Computed properties of Ti4InO3 (P63/mmc)

Ti4InO3 was derived from Ti4InN3 (P63/mmc; itself a constructed crystal) by replacing N by O.

How was it computed?
r2SCAN: meta-GGA DFT (VASP), gave the structure
PBEsol: plane-wave DFT (VASP), relaxed for itself
MACE-MPA-0: machine-learned potential, relaxed for itself

Computing times, on virtual CPUs of a shared Intel Xeon server
Method | k-points | One run
r2SCAN (VASP) | 12×12×1 | 3.6 min on 4 CPUs
PBEsol (VASP) | 12×12×1 | 2.8 min on 2 CPUs
MVS (VASP) | 12×12×1 | 6 min on 2 CPUs
SCAN (VASP) | 12×12×1 | 32 min on 2 CPUs
HSE06 (VASP) | 7×7×1 | 35 min on 16 CPUs
MACE-MPA-0 | n/a | under 1 s on 1 CPU
One run is the wall time to compute the 16-atom cell from scratch, at fixed geometry with those k-points, plus any analysis of its bands, orbitals and charges, which differs between methods.

A machine-learned potential finds that this structure, once disturbed, distorts and gains at least 34 meV per atom. The density of states is a broadened average over interpolated bands, and can be 20% or more from the value at the Fermi level itself.

Where are the atoms?
The crystal is hexagonal (P63/mmc). Its primitive cell in fractional coordinates:
a, b, c = 3.012, 3.012, 24.465 Å; α, β, γ = 90°, 90°, 120°
O 0 0 0
O 0 0 0.5
O 0.3333 0.6667 0.5994
O 0.6667 0.3333 0.4006
O 0.6667 0.3333 0.0994
O 0.3333 0.6667 0.9006
Ti 0 0 0.153
Ti 0 0 0.847
Ti 0 0 0.653
Ti 0 0 0.347
Ti 0.3333 0.6667 0.0484
Ti 0.6667 0.3333 0.9516
Ti 0.6667 0.3333 0.5484
Ti 0.3333 0.6667 0.4516
In 0.3333 0.6667 0.25
In 0.6667 0.3333 0.75

What does the calculation predict?
Formation energy (eV/atom): r2SCAN gives −1.988, PBEsol gives −1.953, MACE-MPA-0 gives −1.941
Volume per atom (Å³): r2SCAN gives 12.01, PBEsol gives 11.69, MACE-MPA-0 gives 12.05
Bulk modulus (GPa): r2SCAN gives 179, PBEsol gives 184, MACE-MPA-0 gives 151
Density of states within 0.4 eV of E_F (states/eV per atom): r2SCAN gives 0.55, PBEsol gives 0.60

It has no band gap in r2SCAN, and the states at the Fermi level are mainly Ti d. The tight-binding model GFN1-xTB disagrees on the volume per atom, giving 10.00 Å³.

What is known of its stability?
At 0 K, MACE-MPA-0 finds it unstable, with imaginary vibration in a supercell of 64 atoms (down to 143i cm⁻¹).